Relaxed surfaces of Ta2Ni4O9 (P-3c1)

Miller indices refer to the conventional cell with roughly a = 5.1 Å, c = 14.0 Å. A slab's termination, or an adsorbate's site, needn't be the most stable one. Unless it was free, the lattice is the bulk crystal's, which may come from another functional.

A (10-12) slab (24 Ni, 54 O and 12 Ta atoms), relaxed in r2SCAN+U:
90
Lattice="5.1046 0 0 0 16.6372 0 0 0 27.2976" pbc="T T F"
O 4.103 7.788 7.561
O 3.554 16.106 7.561
Ni 0.013 0.309 8.309
Ni 2.539 8.628 8.309
O 1.67 6.824 8.601
O 0.882 15.143 8.601
O 1.692 1.199 8.845
O 0.86 9.518 8.845
Ta 0.024 7.652 9.062
Ta 2.528 15.971 9.062
Ni 2.585 5.4 9.533
Ni 5.071 13.719 9.533
O 4.032 0.648 9.907
O 3.274 3.54 9.858
O 3.625 8.967 9.907
O 4.383 11.859 9.858
O 4.349 6.097 9.989
O 3.308 14.415 9.989
Ta 2.527 1.936 10.569
Ni 5.001 4.268 10.615
Ta 0.026 10.254 10.569
Ni 2.656 12.586 10.615
O 0.728 8.269 11.032
O 1.825 16.588 11.032
O 0.825 2.592 11.186
O 1.568 5.339 11.228
O 1.727 10.91 11.186
O 0.984 13.657 11.228
Ni 0.004 0.651 11.608
Ni 2.548 8.97 11.608
Ni 5.077 6.677 11.935
Ni 2.58 14.995 11.935
O 3.464 1.892 12.284
O 4.193 10.211 12.284
O 4.247 4.696 12.413
O 3.41 13.015 12.413
O 3.246 7.286 12.548
O 4.411 15.605 12.548
Ta 2.513 5.309 12.909
Ta 0.039 13.628 12.909
Ni 5.072 2.962 13.153
Ni 2.585 11.28 13.153
O 0.79 1.11 13.576
O 1.041 6.605 13.649
O 1.763 9.429 13.576
O 1.511 14.923 13.649
O 1.762 3.78 13.721
O 0.79 12.099 13.721
Ni 2.585 1.929 14.145
Ni 5.072 10.248 14.145
Ta 2.513 7.9 14.389
Ta 0.039 16.219 14.389
O 3.246 5.923 14.749
O 4.411 14.242 14.749
O 3.41 0.195 14.885
O 4.247 8.513 14.885
O 4.193 2.999 15.014
O 3.464 11.318 15.014
Ni 5.077 6.533 15.363
Ni 2.58 14.852 15.363
Ni 2.548 4.24 15.69
Ni 0.004 12.559 15.69
O 1.727 2.299 16.111
O 1.568 7.871 16.069
O 0.825 10.618 16.111
O 0.984 16.189 16.069
O 0.728 4.941 16.265
O 1.825 13.259 16.265
Ni 2.656 0.623 16.683
Ta 0.026 2.955 16.729
Ni 5.001 8.942 16.683
Ta 2.527 11.274 16.729
O 4.349 7.113 17.308
O 3.308 15.431 17.308
O 4.383 1.351 17.44
O 3.625 4.243 17.39
O 3.274 9.669 17.44
O 4.032 12.561 17.39
Ni 2.586 7.809 17.764
Ni 5.071 16.128 17.764
Ta 0.025 5.557 18.236
Ta 2.528 13.876 18.236
O 0.86 3.692 18.452
O 1.692 12.011 18.452
O 1.67 6.386 18.697
O 0.882 14.704 18.697
Ni 2.54 4.581 18.989
Ni 0.013 12.9 18.989
O 4.104 5.422 19.736
O 3.553 13.74 19.736

A (10-10) slab (24 Ni, 54 O and 12 Ta atoms), relaxed in r2SCAN+U:
90
Lattice="5.1046 0 0 0 14.0934 0 0 0 26.7985" pbc="T T F"
O 3.534 5.886 7.476
O 1.571 12.932 7.476
O 3.771 1.355 7.565
O 1.333 8.402 7.565
Ni 0.152 2.702 7.749
O 1.871 3.527 7.72
Ni 5.094 6.945 7.698
Ni 4.953 9.749 7.749
O 3.234 10.574 7.72
Ni 0.011 13.992 7.698
Ta 2.639 5.058 8.84
Ta 2.465 12.105 8.84
O 0.959 1.198 8.861
O 4.146 8.245 8.861
Ta 2.683 2.058 8.989
O 4.125 3.561 9.033
Ta 2.421 9.105 8.989
O 0.979 10.608 9.033
O 0.924 5.905 9.061
O 4.181 12.952 9.061
O 1.893 3.51 10.263
O 3.212 10.557 10.263
O 3.518 5.855 10.384
O 1.586 12.901 10.384
Ni 0.032 0.147 10.475
O 3.381 1.18 10.519
Ni 0.086 4.454 10.482
Ni 5.073 7.194 10.475
O 1.724 8.227 10.519
Ni 5.019 11.501 10.482
Ni 2.583 2.636 11.928
O 0.786 5.859 11.875
Ni 2.556 6.861 11.91
Ni 2.522 9.683 11.928
O 4.319 12.906 11.875
Ni 2.549 13.908 11.91
O 0.966 1.178 11.96
O 4.138 8.225 11.96
O 4.402 3.524 12.114
O 0.703 10.57 12.114
O 3.417 1.181 13.303
O 1.687 8.228 13.303
Ta 0.017 2.019 13.38
O 1.512 3.523 13.399
Ta 0.017 5.027 13.418
Ta 5.088 9.066 13.38
O 3.592 10.57 13.399
Ta 5.088 12.074 13.418
O 3.417 5.866 13.495
O 1.688 12.912 13.495
O 4.402 3.523 14.684
O 0.703 10.57 14.684
O 0.966 5.869 14.838
O 4.138 12.916 14.838
Ni 2.556 0.186 14.889
O 0.786 1.187 14.924
Ni 2.583 4.411 14.871
Ni 2.548 7.232 14.889
O 4.319 8.234 14.924
Ni 2.522 11.457 14.871
Ni 0.086 2.592 16.317
O 3.381 5.867 16.28
Ni 0.032 6.899 16.324
Ni 5.019 9.639 16.317
O 1.724 12.913 16.28
Ni 5.073 13.946 16.324
O 3.518 1.192 16.415
O 1.586 8.239 16.415
O 1.892 3.536 16.535
O 3.212 10.583 16.535
O 0.924 1.141 17.738
O 4.181 8.188 17.738
O 4.125 3.485 17.765
Ta 2.683 4.989 17.809
O 0.98 10.532 17.765
Ta 2.421 12.036 17.809
O 0.959 5.848 17.937
O 4.146 12.895 17.937
Ta 2.639 1.988 17.959
Ta 2.465 9.035 17.959
Ni 0.152 4.345 19.049
Ni 4.953 11.392 19.049
Ni 5.094 0.101 19.101
O 1.871 3.519 19.078
Ni 0.011 7.148 19.101
O 3.234 10.566 19.078
O 3.771 5.692 19.233
O 1.334 12.738 19.233
O 3.534 1.161 19.323
O 1.571 8.207 19.323

A (0001) slab (8 Ni, 18 O and 4 Ta atoms), relaxed in r2SCAN+U:
30
Lattice="5.1046 0 0 -2.5523 4.4208 0 0 0 28.6534" pbc="T T F"
Ni 0 2.947 7.984
O 3.42 0.089 8.473
O 0.92 1.415 8.473
O 3.318 2.917 8.473
Ta 0 0 9.328
Ni 2.552 1.474 9.791
O 1.496 0.006 10.804
O 4.352 1.292 10.804
O 1.81 3.122 10.804
Ni 0 2.947 11.71
Ta 0 0 12.308
O 0.767 1.528 13.146
O -1.613 2.993 13.146
O 0.846 4.321 13.146
Ni 2.552 1.474 14.161
Ni 0 2.947 14.495
O 1.706 0.1 15.51
O 4.165 1.428 15.51
O 1.786 2.893 15.51
Ta 0 0 16.348
Ni 2.552 1.474 16.947
O 0.743 1.298 17.852
O -1.799 3.128 17.852
O 1.056 4.415 17.852
Ni 0 2.947 18.865
Ta 0 0 19.328
O -0.765 1.504 20.183
O 1.633 3.006 20.183
O -0.867 4.332 20.183
Ni 2.552 1.474 20.673

A (01-14) slab (32 Ni, 72 O and 16 Ta atoms), relaxed in r2SCAN+U:
120
Lattice="5.1046 0 0 0 22.6123 0 0 0 25.9781" pbc="T T F"
O 2.966 5.705 7.391
O 1.999 17.096 7.39
O 1.452 2.171 7.473
Ni 2.497 3.729 7.814
Ni 2.11 15.307 7.856
O 0.684 14.084 8.029
O 4.639 10.997 8.065
O 0.84 22.19 8.308
O 4.2 3.082 8.418
O 4.234 18.732 8.365
Ni 0.01 20.52 8.409
O 0.853 7.414 8.539
Ni 5.072 9.101 8.455
Ta 0.159 1.477 8.605
Ta 2.481 6.507 8.914
Ta 0.321 12.444 8.89
Ta 2.626 17.988 8.887
O 1.619 19.583 9.125
O 3.544 0.576 9.224
O 3.459 8.291 9.216
O 3.295 15.848 9.316
Ni 2.491 21.578 9.32
O 1.963 11.814 9.421
O 1.71 4.695 9.457
Ni 2.59 9.931 9.737
Ni 5.016 3.97 10.021
Ni 5.051 15.183 10.01
O 1.04 16.902 10.123
O 3.976 5.71 10.188
O 4.274 20.648 10.212
O 0.855 1.987 10.287
O 0.734 9.496 10.283
O 4.391 13.124 10.314
Ni 0 18.668 10.338
Ni 5.091 7.34 10.487
Ni 2.653 1.308 10.896
O 3.288 17.906 10.896
O 1.771 6.691 11.094
O 1.598 14.338 11.086
O 1.714 21.971 11.144
O 3.481 3.145 11.198
Ni 2.628 12.531 11.18
Ta 2.502 16.034 11.292
Ta 2.509 4.782 11.434
O 3.426 10.639 11.377
Ta 0.014 21.438 11.723
O 4.22 15.392 11.929
O 4.181 0.414 12.031
O 0.822 4.149 12.028
Ta 0.051 10.042 12.001
O 0.737 19.389 12.068
Ni 0.035 2.238 12.178
O 0.981 11.714 12.192
O 4.379 8.131 12.275
Ni 0.042 13.518 12.271
Ni 2.537 18.714 12.628
Ni 2.55 7.361 12.831
O 1.797 1.495 12.94
O 1.74 16.66 12.915
O 3.598 20.412 12.914
O 3.309 5.423 13.039
O 1.509 9.118 13.065
O 3.366 12.87 13.065
Ni 2.557 22.169 13.148
Ni 2.57 10.815 13.351
Ni 5.064 16.012 13.709
O 0.728 21.399 13.705
Ni 5.072 4.68 13.802
O 4.125 17.816 13.788
O 0.926 6.504 13.949
O 4.37 10.141 13.911
O 4.285 2.769 13.952
Ta 5.056 19.488 13.979
O 0.886 14.138 14.051
Ta 5.093 8.092 14.257
Ta 2.598 2.136 14.546
O 1.681 18.891 14.603
Ta 2.605 13.496 14.688
O 1.625 3.772 14.782
O 3.393 7.559 14.836
Ni 2.479 16.998 14.8
O 3.336 0.226 14.886
O 3.509 15.191 14.894
Ni 2.453 5.61 15.083
O 1.819 11.624 15.083
Ni 0.016 22.189 15.493
Ni 0.002 10.862 15.642
O 4.252 4.931 15.692
O 0.716 16.406 15.665
O 4.372 20.034 15.696
O 1.131 1.208 15.792
O 0.833 8.882 15.768
O 4.066 12.627 15.857
Ni 0.091 2.947 15.958
Ni 0.055 14.347 15.971
Ni 2.516 19.598 16.243
O 3.396 2.223 16.523
O 3.145 17.716 16.559
Ni 2.616 7.952 16.659
O 1.812 13.681 16.664
O 1.562 6.342 16.755
O 1.646 21.24 16.762
O 3.487 9.946 16.855
Ta 2.625 0.411 17.066
Ta 2.481 11.541 17.092
Ta 4.787 17.085 17.089
Ta 4.947 5.441 17.375
O 4.252 22.115 17.441
Ni 0.034 20.429 17.525
O 0.906 3.835 17.562
Ni 5.096 9.01 17.57
O 0.873 10.798 17.614
O 4.268 7.34 17.672
O 4.423 15.445 17.949
O 0.469 18.533 17.914
Ni 2.998 14.222 18.124
Ni 2.61 3.188 18.165
O 3.654 4.747 18.507
O 2.14 1.213 18.589
O 3.108 12.433 18.59
